Relaxed point defects in ZrN4TiZn2 (Pc)

Each is one defect in a periodic cell, named by the atoms that it adds and removes. Nearby atoms may have rearranged, and its site needn't be the most stable one. Unless it was free, the lattice is the bulk crystal's, which may come from another functional.

One N vacancy (N63Ti16Zn32Zr16, charge +3), loosely relaxed in r2SCAN:
127
Lattice="-10.4989 -6.528 0.0046 10.4989 -6.528 -0.0046 -0.0246 -6.528 11.3288" pbc="T T T"
Zr -0.001 -10.583 0.007
Zr 0.058 -4.064 0.003
N -1.358 -12.243 0.943
N -1.34 -8.975 0.935
Ti 5.577 -8.954 0.941
N -6.968 -5.774 0.909
N 3.512 -5.769 0.919
Zn -4.922 -5.743 0.909
Zn 5.574 -5.709 0.915
Ti -4.926 -8.972 0.961
N -6.864 -8.927 1.026
N 3.651 -8.923 1.004
N -1.351 -5.715 0.976
N -1.336 -2.459 0.967
Zn -2.471 -4.11 1.467
Zn -2.399 -10.616 1.839
N -4.324 -7.422 1.83
N 6.171 -7.412 1.812
N -4.328 -10.554 1.938
N 0.962 -10.618 1.895
Zn 2.998 -10.619 1.913
N 1.057 -7.37 1.861
N -9.443 -7.331 1.876
Ti -7.454 -7.332 1.894
Zn -2.406 -7.343 1.884
Ti 3.046 -7.341 1.886
Zn 8.089 -7.343 1.872
N 0.9 -4.089 1.95
Zn 2.961 -4.089 1.935
N -4.308 -4.025 1.926
Zr 0.091 -5.846 2.744
Zr -0.052 -12.182 2.815
Zr -0.015 -9.045 2.842
Zr 0.093 -2.337 2.763
Zn -4.935 -7.352 3.745
N 3.514 -7.26 3.746
Zn 5.561 -7.31 3.728
N -1.359 -13.902 3.76
N 3.672 -10.662 3.842
Ti -4.919 -10.62 3.798
N -1.34 -10.608 3.756
Ti 5.602 -10.613 3.781
N -6.984 -7.279 3.756
N -1.347 -7.304 3.769
N -6.856 -10.663 3.859
N -4.299 -12.172 4.661
Zn -2.384 -12.191 4.738
N 1.034 -12.243 4.694
Ti 3.003 -12.236 4.717
N -9.602 -9.02 4.703
Zn -7.544 -8.972 4.744
Zn -2.375 -9.014 4.729
N 0.966 -8.975 4.708
Zn 2.997 -8.962 4.739
N 0.99 -5.68 4.688
Ti 2.981 -5.702 4.722
N -4.3 -5.64 4.654
N -4.312 -9.028 4.765
N 6.164 -9.019 4.755
Zn 8.003 -8.592 4.904
Zn -2.494 -6.058 4.917
Zr 0.026 -13.887 5.641
Zr 0.025 -7.378 5.647
Zr 0.03 -10.593 5.678
Zr 0.066 -4.08 5.803
N -1.346 -15.528 6.57
N -6.991 -12.306 6.571
Zn -4.928 -12.251 6.584
N 3.514 -12.31 6.566
N -1.347 -12.248 6.601
Zn 5.557 -12.241 6.595
Ti -4.926 -8.965 6.622
N -1.322 -8.973 6.595
Ti 5.554 -8.967 6.633
N -1.361 -5.695 6.58
N -6.864 -8.913 6.67
N 3.629 -8.909 6.682
N -4.311 -13.947 7.487
N 1.02 -13.892 7.54
Zn -2.382 -10.614 7.53
Zn 8.092 -10.613 7.531
N -4.307 -7.411 7.48
Ti 2.992 -13.869 7.554
Zn -2.396 -13.833 7.572
N -9.528 -10.609 7.568
Zn -7.484 -10.614 7.58
N -4.322 -10.553 7.593
N 0.969 -10.616 7.553
Zn 2.996 -10.62 7.575
N 6.157 -10.553 7.592
Zn -2.391 -7.384 7.578
N 1.02 -7.338 7.551
Ti 2.989 -7.329 7.561
Zr -0.034 -15.505 8.533
Zr -0.009 -12.212 8.465
Zr 0.021 -9.014 8.502
Zr -0.057 -5.714 8.507
N -1.357 -17.139 9.428
Zn -4.932 -13.859 9.419
N -1.37 -13.878 9.441
Zn 5.568 -13.859 9.405
N -6.989 -13.792 9.416
N 3.511 -13.803 9.402
N -1.333 -10.612 9.433
N -1.365 -7.331 9.44
N -6.866 -10.663 9.515
N 3.622 -10.666 9.514
Ti -4.929 -10.617 9.451
Ti 5.555 -10.616 9.454
N -4.313 -12.163 10.325
Zn -2.398 -12.249 10.323
N 6.158 -12.167 10.319
Zn -2.388 -8.969 10.325
N -4.349 -15.555 10.431
Zn -2.418 -15.522 10.384
N 0.936 -15.496 10.383
Zn 2.969 -15.487 10.398
N -9.501 -12.238 10.375
Ti -7.521 -12.238 10.388
N 1.014 -12.247 10.381
Ti 2.987 -12.248 10.387
Zn 8.07 -12.22 10.393
N -4.322 -9.029 10.424
N 0.944 -8.961 10.402
Zn 2.976 -8.958 10.406
Zr -0.067 -13.912 11.273
Zr -0.059 -7.347 11.277

One N vacancy (N63Ti16Zn32Zr16, charge -3), loosely relaxed in r2SCAN:
127
Lattice="-10.4989 -6.528 0.0046 10.4989 -6.528 -0.0046 -0.0246 -6.528 11.3288" pbc="T T T"
Zr 0.046 -10.582 0.023
Zr -0.025 -7.361 0.002
Zr -0.097 -4.064 0.025
N -1.35 -5.752 0.85
N -1.359 -12.235 0.94
N -1.335 -8.979 0.925
Ti 5.601 -8.973 0.95
N -6.958 -5.805 0.919
N 3.52 -5.774 0.909
Zn -4.899 -5.726 0.92
Zn 5.577 -5.718 0.916
N -1.356 -2.402 0.86
Ti -4.921 -8.97 0.963
N -6.856 -8.935 1.022
N 3.676 -8.931 1.006
N -4.299 -7.424 1.826
N 6.189 -7.411 1.82
N -4.312 -10.552 1.931
Zn -2.358 -10.606 1.875
N 0.991 -10.619 1.881
Zn 2.995 -10.632 1.906
N -9.464 -7.356 1.889
N 1.063 -7.371 1.875
Ti 3.003 -7.356 1.895
Ti -7.52 -7.35 1.91
Zn -2.371 -7.312 1.906
Zn 8.113 -7.347 1.888
N 0.887 -4.078 1.935
Zn 2.914 -4.098 1.921
N -4.304 -4.031 1.917
Zn -2.33 -4.102 2.133
Zr -0.016 -12.228 2.82
Zr -0.015 -5.724 2.799
Zr -0.085 -2.44 2.826
Zr 0.02 -8.995 2.85
N 3.536 -7.294 3.742
N -1.371 -13.776 3.797
N -6.856 -10.666 3.844
N 3.669 -10.674 3.847
Ti -4.932 -10.614 3.79
N -1.36 -10.605 3.779
Ti 5.607 -10.611 3.784
N -1.369 -7.435 3.769
N -6.964 -7.276 3.758
Zn -4.894 -7.307 3.76
Zn 5.594 -7.339 3.754
Zn 8.179 -9.165 4.537
Zn -2.257 -5.452 4.499
N -4.224 -5.622 4.642
N -4.323 -12.159 4.662
Zn -2.395 -12.215 4.717
N 1.039 -12.229 4.727
Ti 2.983 -12.244 4.726
N -9.576 -8.981 4.716
Zn -7.561 -8.972 4.738
Zn -2.389 -8.983 4.69
N 0.954 -8.96 4.748
Zn 2.959 -8.977 4.74
N 1.06 -5.711 4.73
Ti 2.987 -5.732 4.72
N -4.337 -9.026 4.764
N 6.202 -9.021 4.767
Zr -0.114 -13.918 5.635
Zr -0.126 -7.331 5.615
Zr -0.005 -10.576 5.667
Zr 0.026 -4.066 5.686
Zn 5.613 -12.246 6.541
N -6.982 -12.316 6.585
Zn -4.93 -12.254 6.587
N 3.54 -12.305 6.571
N -1.38 -12.235 6.618
Ti -4.935 -8.961 6.621
N -1.372 -8.976 6.601
Ti 5.585 -8.963 6.613
N -1.341 -15.472 6.655
N -6.868 -8.915 6.677
N 3.648 -8.923 6.673
N -1.364 -5.742 6.681
N -4.32 -13.941 7.497
N 1.03 -13.862 7.536
Zn -2.383 -10.609 7.533
Zn 8.128 -10.612 7.493
N -4.326 -7.413 7.486
N 1.025 -7.356 7.534
Zn -2.394 -13.888 7.553
Ti 2.975 -13.859 7.552
N -9.536 -10.612 7.58
Zn -7.526 -10.624 7.58
N -4.334 -10.551 7.591
N 0.943 -10.612 7.561
Zn 2.961 -10.621 7.569
N 6.178 -10.553 7.589
Zn -2.4 -7.33 7.553
Ti 2.97 -7.348 7.553
Zr -0.011 -15.527 8.512
Zr -0.038 -12.229 8.477
Zr -0.007 -8.985 8.506
Zr -0.031 -5.689 8.467
N -1.357 -17.132 9.434
Zn -4.942 -13.871 9.418
N -1.383 -13.869 9.427
Zn 5.56 -13.85 9.407
N -6.994 -13.815 9.409
N 3.508 -13.796 9.405
N -1.375 -10.609 9.419
Ti 5.571 -10.619 9.448
N -1.383 -7.344 9.434
N -6.857 -10.667 9.513
N 3.638 -10.666 9.505
Ti -4.932 -10.619 9.452
N -4.332 -12.173 10.314
N 6.185 -12.164 10.318
N -4.333 -15.563 10.432
Zn -2.38 -15.506 10.367
N 0.962 -15.504 10.383
Zn 2.959 -15.492 10.407
Ti -7.52 -12.252 10.398
Zn -2.408 -12.265 10.369
N -9.452 -12.238 10.388
N 1.016 -12.216 10.376
Ti 2.958 -12.238 10.392
Zn 8.116 -12.227 10.373
N -4.342 -9.024 10.413
N 0.928 -8.989 10.392
Zn 2.934 -8.975 10.41
Zn -2.399 -8.949 10.354
Zr -0.05 -7.369 11.318

One N vacancy (N63Ti16Zn32Zr16, charge -1), loosely relaxed in r2SCAN:
127
Lattice="-10.4989 -6.528 0.0046 10.4989 -6.528 -0.0046 -0.0246 -6.528 11.3288" pbc="T T T"
Zr 0.018 -10.594 0.007
Zr 0.039 -4.062 0.008
N -1.351 -12.252 0.941
N -1.324 -8.978 0.932
N -6.968 -5.785 0.919
Zn -4.914 -5.716 0.92
N -1.341 -5.717 0.945
N 3.535 -5.745 0.879
N -1.272 -2.471 0.916
Ti -4.907 -8.97 0.966
N -6.837 -8.909 1.018
N 3.703 -8.934 1.009
Ti 5.678 -8.865 1.008
Zn 5.589 -5.824 1.042
N -4.297 -7.413 1.828
Zn 7.89 -7.379 1.832
N -4.313 -10.571 1.933
Zn -2.367 -10.614 1.872
N 0.964 -10.626 1.889
Zn 2.988 -10.601 1.893
N -9.464 -7.35 1.882
Ti -7.507 -7.338 1.899
Zn -2.368 -7.345 1.885
N 1.082 -7.35 1.88
Ti 3.142 -7.336 1.896
Zn -2.367 -4.069 1.868
N 0.974 -4.089 1.899
Zn 2.986 -4.087 1.909
N -4.323 -3.983 1.913
Zr -0.064 -12.238 2.797
Zr 0.044 -8.992 2.829
Zr 0.009 -5.716 2.799
Zr -0.018 -2.471 2.827
Zn 5.556 -7.281 3.581
N -6.978 -7.274 3.749
N -1.365 -13.867 3.766
N -6.847 -10.662 3.846
N 3.643 -10.665 3.845
Ti -4.92 -10.62 3.793
N -1.352 -10.616 3.761
Ti 5.569 -10.598 3.777
Zn -4.919 -7.326 3.754
N -1.356 -7.346 3.774
N 3.503 -7.258 3.815
N -1.361 -4.074 3.758
N -4.312 -12.187 4.634
Zn -2.391 -12.253 4.709
N 1.024 -12.238 4.707
Ti 2.98 -12.243 4.721
N -9.556 -8.976 4.73
Zn -7.538 -8.968 4.745
Zn -2.374 -8.976 4.689
N 0.956 -8.977 4.733
N 6.144 -8.979 4.711
Zn 8.096 -8.951 4.669
Zn -2.385 -5.709 4.699
N 1.015 -5.702 4.721
Ti 2.977 -5.705 4.746
N -4.311 -5.618 4.653
N -4.322 -9.027 4.769
Zn 2.977 -8.96 4.754
Zr -0.038 -13.894 5.633
Zr -0.031 -7.364 5.636
Zr -0.01 -10.591 5.662
Zr -0.026 -4.06 5.664
N -1.364 -15.504 6.589
N -6.985 -12.311 6.604
Zn -4.929 -12.262 6.569
N 3.512 -12.314 6.57
N -1.376 -12.247 6.607
Zn 5.571 -12.25 6.579
Ti -4.927 -8.969 6.629
N -1.355 -8.981 6.593
Ti 5.575 -8.963 6.605
N -1.378 -5.723 6.607
N -6.862 -8.922 6.681
N 3.647 -8.922 6.689
N -4.319 -13.951 7.488
Zn -2.393 -13.878 7.547
N 1.019 -13.882 7.539
Zn -2.388 -10.617 7.536
Zn 8.111 -10.619 7.53
N -4.321 -7.417 7.499
Zn -2.395 -7.352 7.548
N 1.019 -7.353 7.545
Ti 2.978 -13.874 7.555
N -9.565 -10.617 7.558
Zn -7.543 -10.619 7.589
N -4.334 -10.56 7.601
N 0.944 -10.618 7.552
Zn 2.965 -10.625 7.574
N 6.167 -10.554 7.6
Ti 2.98 -7.343 7.564
Zr -0.008 -15.526 8.508
Zr -0.039 -12.224 8.475
Zr -0.012 -9.005 8.509
Zr -0.043 -5.698 8.477
N -1.363 -17.144 9.428
Zn -4.929 -13.863 9.417
N -1.373 -13.873 9.44
Zn 5.56 -13.862 9.423
N -6.984 -13.797 9.416
N 3.512 -13.813 9.399
N -1.357 -10.613 9.428
N -1.383 -7.348 9.442
N -6.856 -10.67 9.518
N 3.654 -10.658 9.499
Ti -4.926 -10.614 9.474
Ti 5.58 -10.638 9.474
N -4.314 -12.17 10.327
N -4.329 -15.565 10.435
Zn -2.382 -15.496 10.372
N 0.954 -15.51 10.381
Zn 2.98 -15.498 10.435
Zn 8.086 -12.26 10.399
N -9.48 -12.24 10.373
Ti -7.524 -12.242 10.397
Zn -2.386 -12.247 10.391
N 1.029 -12.243 10.362
Ti 2.991 -12.241 10.377
N 6.155 -12.192 10.399
Zn -2.392 -8.961 10.399
N 0.959 -8.972 10.373
Zn 2.972 -8.963 10.404
N -4.343 -9.021 10.466
Zr -0.003 -13.898 11.322
Zr -0.053 -7.381 11.321

One N vacancy (N63Ti16Zn32Zr16, charge +2, atomic moments summing to 0.6 μB), loosely relaxed in r2SCAN:
127
Lattice="-10.4989 -6.528 0.0046 10.4989 -6.528 -0.0046 -0.0246 -6.528 11.3288" pbc="T T T"
Zr 0.012 -10.586 0.001
Zr 0.004 -4.061 -0.001
Zn 5.506 -5.474 0.819
N -1.335 -8.977 0.929
Ti 5.639 -8.995 0.923
N -6.966 -5.781 0.911
N 3.561 -5.807 0.942
Zn -4.921 -5.742 0.884
N -1.354 -5.713 0.938
N -1.394 -2.424 0.942
N -1.387 -12.26 0.958
N -6.839 -8.922 1.02
Ti -4.909 -8.935 0.958
N 3.754 -8.902 1.02
N -4.299 -7.397 1.827
Zn -2.357 -10.608 1.877
N 0.974 -10.611 1.886
Zn 2.993 -10.626 1.906
N -4.304 -10.536 1.942
N 1.033 -7.353 1.874
Ti 2.972 -7.354 1.895
N -9.462 -7.35 1.882
Ti -7.504 -7.341 1.897
Zn -2.375 -7.341 1.884
Zn 8.154 -7.341 1.89
Zn -2.364 -4.094 1.865
N 0.954 -4.086 1.883
Zn 2.961 -4.078 1.927
N -4.319 -4.003 1.888
Zr 0.004 -12.212 2.812
Zr 0.001 -9.008 2.846
Zr -0.031 -5.691 2.813
Zr 0.019 -2.475 2.838
N -6.976 -7.275 3.746
N 3.55 -7.288 3.719
N -1.39 -13.871 3.759
N 3.652 -10.67 3.84
Ti -4.925 -10.602 3.799
N -1.336 -10.611 3.762
Ti 5.571 -10.63 3.775
Zn -4.921 -7.331 3.752
N -1.355 -7.341 3.771
N -1.35 -4.083 3.755
N -6.855 -10.665 3.86
Zn 5.506 -7.326 4.049
Ti 2.99 -12.252 4.726
N -4.289 -12.157 4.656
Zn -2.364 -12.226 4.723
N 1.029 -12.24 4.71
N -9.554 -8.969 4.724
Zn -2.373 -8.967 4.706
N 0.959 -8.967 4.722
Zn 2.959 -8.987 4.746
N 6.178 -9.039 4.746
Zn 8.129 -8.984 4.699
Zn -2.384 -5.718 4.718
N 1.033 -5.711 4.704
Ti 2.976 -5.71 4.721
N -4.309 -5.631 4.651
Zn -7.534 -8.957 4.752
N -4.32 -9.027 4.762
Zr -0.033 -7.369 5.646
Zr -0.032 -13.894 5.652
Zr 0.006 -10.581 5.671
Zr -0.002 -4.064 5.673
N -1.35 -15.507 6.593
N -6.984 -12.312 6.563
N 3.518 -12.318 6.574
Zn 5.574 -12.266 6.577
Zn -4.928 -12.244 6.607
N -1.364 -12.246 6.608
Ti -4.929 -8.966 6.625
N -1.344 -8.977 6.596
Ti 5.574 -8.991 6.635
N -1.364 -5.719 6.606
N -6.861 -8.919 6.683
N 3.646 -8.926 6.676
N -4.321 -13.959 7.477
Zn -2.395 -13.88 7.549
N 1.019 -13.88 7.541
Zn -2.383 -10.613 7.531
Zn 8.122 -10.621 7.531
N -4.314 -7.424 7.499
N 1.029 -7.353 7.541
Zn -2.39 -7.348 7.55
Ti 2.978 -13.872 7.553
N -9.553 -10.616 7.559
Zn -7.536 -10.621 7.575
N -4.329 -10.559 7.596
N 0.95 -10.618 7.558
Zn 2.968 -10.63 7.574
N 6.177 -10.575 7.598
Ti 2.984 -7.345 7.553
Zr -0.007 -15.531 8.502
Zr -0.04 -12.223 8.467
Zr -0.002 -9 8.5
Zr -0.032 -5.699 8.468
N -1.353 -17.143 9.432
Zn -4.937 -13.878 9.406
N -1.372 -13.874 9.437
Zn 5.55 -13.86 9.398
N -6.991 -13.809 9.409
N 3.503 -13.799 9.415
Ti -4.934 -10.633 9.447
N -1.358 -10.611 9.43
Ti 5.571 -10.627 9.445
N -1.373 -7.344 9.443
N -6.862 -10.669 9.515
N 3.64 -10.682 9.521
N -4.323 -12.18 10.302
N 6.182 -12.194 10.338
N -4.336 -15.575 10.427
Zn -2.391 -15.503 10.358
N 0.949 -15.504 10.397
Zn 2.967 -15.495 10.401
Ti 2.964 -12.253 10.39
N -9.485 -12.24 10.382
Ti -7.524 -12.25 10.39
Zn -2.399 -12.249 10.369
N 1.016 -12.229 10.384
Zn 8.112 -12.248 10.371
N -4.333 -9.032 10.449
Zn -2.379 -8.97 10.355
N 0.936 -8.974 10.395
Zn 2.957 -8.969 10.41
Zr -0.057 -13.901 11.299
Zr -0.021 -7.364 11.299

One N vacancy (N63Ti16Zn32Zr16, charge -2, atomic moments summing to 0.7 μB), loosely relaxed in r2SCAN:
127
Lattice="-10.4989 -6.528 0.0046 10.4989 -6.528 -0.0046 -0.0246 -6.528 11.3288" pbc="T T T"
Zr 0.042 -10.584 0.022
Zr -0.063 -4.056 0.024
N -1.358 -12.231 0.935
N -1.335 -8.979 0.923
N -6.947 -5.796 0.912
N 3.522 -5.776 0.911
Zn -4.887 -5.72 0.922
N -1.35 -5.726 0.919
Zn 5.58 -5.719 0.917
N -1.34 -2.414 0.898
Ti -4.917 -8.97 0.961
Ti 5.607 -8.975 0.956
N -6.852 -8.929 1.019
N 3.679 -8.931 1.005
N -4.3 -7.423 1.826
N 6.194 -7.412 1.822
N -4.313 -10.553 1.933
Zn -2.363 -10.606 1.874
N 0.993 -10.615 1.872
Zn 3 -10.631 1.905
N 1.063 -7.373 1.867
Ti 3.009 -7.357 1.892
N -9.448 -7.332 1.875
Ti -7.499 -7.34 1.902
Zn -2.371 -7.327 1.909
Zn 8.12 -7.339 1.888
N 0.9 -4.074 1.934
Zn 2.937 -4.093 1.92
N -4.285 -4.03 1.928
Zn -2.317 -4.061 2.156
Zr -0.019 -12.211 2.819
Zr 0.011 -5.745 2.788
Zr -0.019 -2.402 2.81
Zr 0.016 -8.999 2.852
N 3.529 -7.286 3.742
N -1.364 -13.771 3.793
N -6.861 -10.669 3.847
N 3.673 -10.673 3.846
Ti -4.933 -10.615 3.792
N -1.358 -10.609 3.781
Ti 5.612 -10.615 3.789
N -1.369 -7.446 3.776
N -6.971 -7.279 3.757
Zn -4.904 -7.318 3.759
Zn 5.587 -7.334 3.754
Zn 8.165 -9.096 4.504
Zn -2.281 -5.554 4.518
N -4.24 -5.635 4.648
N -4.325 -12.159 4.663
Zn -2.399 -12.212 4.72
N 1.039 -12.23 4.725
Ti 2.988 -12.244 4.725
N -9.587 -8.99 4.712
Zn -7.565 -8.975 4.739
Zn -2.393 -8.995 4.701
N 0.956 -8.965 4.747
Zn 2.966 -8.975 4.74
N 1.043 -5.709 4.711
Ti 2.981 -5.727 4.724
N -4.339 -9.028 4.768
N 6.2 -9.017 4.764
Zr -0.103 -13.906 5.631
Zr -0.112 -7.348 5.623
Zr -0.001 -10.583 5.672
Zr -0.022 -4.078 5.68
N -1.358 -15.485 6.615
N -6.988 -12.315 6.585
Zn -4.933 -12.253 6.588
N 3.534 -12.308 6.573
Zn 5.604 -12.25 6.551
N -1.38 -12.237 6.619
Ti -4.941 -8.964 6.624
N -1.367 -8.982 6.607
Ti 5.584 -8.962 6.613
N -6.875 -8.917 6.677
N 3.646 -8.92 6.674
N -1.381 -5.74 6.652
N -4.32 -13.941 7.497
N 1.02 -13.866 7.536
N -9.555 -10.613 7.548
Zn -2.389 -10.615 7.541
Zn 8.116 -10.613 7.498
N -4.329 -7.418 7.49
N 1.018 -7.359 7.537
Zn -2.397 -13.885 7.551
Ti 2.97 -13.862 7.551
Zn -7.539 -10.623 7.577
N -4.337 -10.552 7.595
N 0.947 -10.613 7.563
Zn 2.967 -10.621 7.57
N 6.171 -10.554 7.589
Zn -2.405 -7.338 7.554
Ti 2.968 -7.347 7.554
Zr -0.017 -15.528 8.498
Zr -0.039 -12.222 8.474
Zr -0.009 -8.996 8.507
Zr -0.039 -5.694 8.457
N -1.358 -17.133 9.422
Zn -4.938 -13.867 9.417
N -1.379 -13.866 9.437
Zn 5.561 -13.856 9.411
N -6.992 -13.81 9.409
N 3.504 -13.796 9.405
N -1.372 -10.61 9.431
Ti 5.566 -10.619 9.449
N -1.381 -7.346 9.441
N -6.861 -10.665 9.508
N 3.634 -10.668 9.508
Ti -4.931 -10.618 9.456
N -4.324 -12.171 10.316
N 6.18 -12.165 10.318
N -4.333 -15.561 10.43
Zn -2.384 -15.509 10.367
N 0.955 -15.499 10.374
Zn 2.961 -15.492 10.406
Zn -2.402 -12.253 10.396
N -9.462 -12.235 10.373
Ti -7.519 -12.247 10.394
N 1.009 -12.221 10.379
Ti 2.959 -12.241 10.393
Zn 8.108 -12.224 10.371
N -4.337 -9.026 10.421
Zn -2.394 -8.958 10.374
N 0.931 -8.981 10.393
Zn 2.942 -8.971 10.407
Zr -0.052 -13.902 11.312
Zr -0.048 -7.353 11.303

One Zn vacancy (N64Ti16Zn31Zr16, charge -2), loosely relaxed in r2SCAN:
127
Lattice="-10.4989 -6.528 0.0046 10.4989 -6.528 -0.0046 -0.0246 -6.528 11.3288" pbc="T T T"
Zr 0.025 -10.586 0
Zr -0.108 -4.055 0.056
N -1.341 -12.238 0.942
N -1.323 -8.988 0.926
N -6.974 -5.792 0.914
N -1.275 -5.807 0.89
N 3.524 -5.765 0.907
Zn -4.873 -5.681 0.944
Zn 5.587 -5.731 0.919
N -1.265 -2.366 0.89
Ti -4.915 -8.965 0.957
Ti 5.586 -8.984 0.981
N -6.849 -8.918 1.016
N 3.627 -8.887 1.013
N -4.301 -7.418 1.814
N 6.196 -7.409 1.835
Zn -2.379 -7.313 1.843
N -4.314 -10.551 1.931
Zn -2.368 -10.618 1.86
N 0.964 -10.619 1.895
Zn 3.016 -10.609 1.917
N 1.039 -7.356 1.894
Zn 8.117 -7.402 1.851
N -9.458 -7.347 1.898
Ti -7.51 -7.34 1.902
Ti 2.985 -7.327 1.897
N 0.923 -4.084 1.893
Zn 2.94 -4.082 1.905
N -4.486 -4.006 1.956
Zr -0.024 -12.232 2.803
Zr 0.004 -8.995 2.83
Zr -0.148 -5.655 2.772
Zr -0.106 -2.507 2.814
N -6.971 -7.268 3.75
Zn -4.91 -7.325 3.744
N -1.38 -13.874 3.777
N -6.862 -10.665 3.844
Ti -4.928 -10.616 3.789
N -1.352 -10.614 3.759
Ti 5.574 -10.609 3.774
N -1.38 -7.341 3.771
N 3.523 -7.278 3.752
Zn 5.584 -7.335 3.75
N 3.615 -10.666 3.874
N -1.267 -4.087 3.86
Zn -2.392 -12.252 4.707
N -4.317 -12.158 4.662
N 1.019 -12.232 4.715
Ti 2.978 -12.242 4.729
N -9.545 -8.953 4.714
Zn -7.536 -8.957 4.74
Zn -2.381 -8.964 4.692
N 0.938 -8.972 4.727
Zn 2.956 -8.963 4.746
Zn 8.12 -9.026 4.675
Zn -2.392 -5.658 4.682
N 1.033 -5.727 4.699
Ti 2.979 -5.72 4.719
N -4.312 -5.647 4.655
N -4.327 -9.032 4.762
N 6.181 -9.017 4.774
Zr -0.037 -13.904 5.631
Zr -0.041 -7.354 5.632
Zr -0.02 -10.586 5.669
Zr 0.051 -4.058 5.651
N -1.338 -15.499 6.6
N -6.984 -12.31 6.579
Zn -4.926 -12.254 6.587
N 3.513 -12.307 6.583
Zn 5.578 -12.253 6.568
N -1.378 -12.245 6.606
Ti -4.923 -8.966 6.625
N -1.363 -8.978 6.592
Ti 5.576 -8.967 6.621
N -1.36 -5.722 6.614
N -6.855 -8.913 6.681
N 3.638 -8.917 6.681
N -4.313 -13.946 7.494
Zn -2.387 -13.879 7.55
N 1.023 -13.876 7.54
Zn -2.385 -10.618 7.545
Zn 8.127 -10.616 7.512
N -4.315 -7.419 7.492
N 1.023 -7.354 7.539
Zn -2.388 -7.341 7.548
Ti 2.98 -13.864 7.558
N -9.526 -10.616 7.583
Zn -7.513 -10.617 7.591
N -4.33 -10.556 7.595
N 0.936 -10.616 7.551
Zn 2.955 -10.616 7.576
N 6.178 -10.557 7.592
Ti 2.978 -7.34 7.556
Zr 0.001 -15.536 8.508
Zr -0.043 -12.224 8.484
Zr -0.013 -9.002 8.513
Zr -0.027 -5.687 8.471
N -1.356 -17.142 9.425
Zn -4.93 -13.862 9.419
N -1.364 -13.876 9.429
Zn 5.571 -13.869 9.419
N -6.987 -13.805 9.409
N 3.512 -13.789 9.406
N -1.371 -10.61 9.428
N -1.362 -7.338 9.43
N -6.843 -10.66 9.524
N 3.644 -10.66 9.505
Ti -4.911 -10.62 9.467
Ti 5.578 -10.622 9.452
N -4.313 -12.178 10.326
N 6.189 -12.17 10.319
N -4.325 -15.561 10.427
Zn -2.375 -15.49 10.372
N 0.963 -15.52 10.373
Zn 2.974 -15.484 10.409
Zn -2.394 -12.254 10.44
Zn 8.116 -12.257 10.387
N -9.456 -12.223 10.365
Ti -7.508 -12.242 10.396
N 1.022 -12.22 10.361
Ti 2.968 -12.23 10.389
N -4.328 -9.034 10.428
Zn -2.389 -8.956 10.426
N 0.941 -8.999 10.376
Zn 2.947 -8.968 10.406
Zr 0.011 -13.871 11.318
Zr 0.003 -7.389 11.316
